Computed properties of Ta3WSe8 (Cm)

The starting structure is a guess, made by putting other elements into another crystal's structure, and relaxing or resizing it with learned potentials.

How was it computed?
We optimised the atoms and lattice with plane-wave r2SCAN+D3(BJ) in our DFT code, keeping the symmetry. We then ran the hybrid HSE06+D3(BJ) (our DFT code) on the result. For comparison we relaxed it with rVV10 (our DFT code).

Computing times, on virtual CPUs of a shared AMD EPYC server
Method | k-points | One run
r2SCAN+D3(BJ) (our DFT code) | 8×8×3 | 3.7 min on 1 CPU
r2SCAN+D3(BJ) (GPAW) | 8×8×3 | not given
rVV10 (our DFT code) | 8×8×3 | 2.4 min on 1 CPU
r2SCAN (VASP) | 8×8×3 | not given
rMGGAC (VASP) | 8×8×3 | not given
HISS (our DFT code) | 8×8×3 | 1.8 min on 12 CPUs
HSE06+D3(BJ) (our DFT code) | 8×8×3 | 95 s on 12 CPUs
One run is the wall time to compute the 12-atom cell from scratch, at fixed geometry with those k-points, plus any analysis of its bands, orbitals and charges, which differs between methods.

HSE06+D3(BJ) tends to make a metal's bands too wide and its moments too large, so a GGA is often nearer to measurement. The density of states is a broadened average over interpolated bands, and can be 20% or more from the value at the Fermi level itself. The k-mesh alone can make changes of about 3% in the density of states, so its trend here is hardly resolved.

Where are the atoms?
Monoclinic, Cm (No. 8), with a = 13.026 Å, b = 3.410 Å, c = 11.832 Å, β = 98.7°
Se 2a (0.8692, 0, 0.8130), 2a (0.8699, 0, 0.3209), 2a (0.6281, 0, 0.6152), 2a (0.6261, 0, 0.1101), 2a (0.3742, 0, 0.0673), 2a (0.3704, 0, 0.5736), 2a (0.1316, 0, 0.8563), 2a (0.1281, 0, 0.3641)
Ta 2a (0.0004, 0, 0.9930), 2a (0.9989, 0, 0.5126), 2a (0.4989, 0, 0.2596)
W 2a (0.5001, 0, 0.7591)

What does the calculation predict?
Property | r2SCAN+D3(BJ) | HSE06+D3(BJ) | rVV10
Formation energy (eV/atom) | −0.853 | n/a | −0.664
Volume per atom (Å³) | 21.65 | n/a | 22.45
Bulk modulus (GPa) | n/a | n/a | 48
Density of states within 0.4 eV of E_F (states/eV per atom) | 0.42 | 0.30 | 0.50
Shear modulus (GPa) | n/a | n/a | 28

It has no band gap in r2SCAN+D3(BJ), and the states at the Fermi level are mainly Ta d. It has none in HISS or HSE06+D3(BJ) either.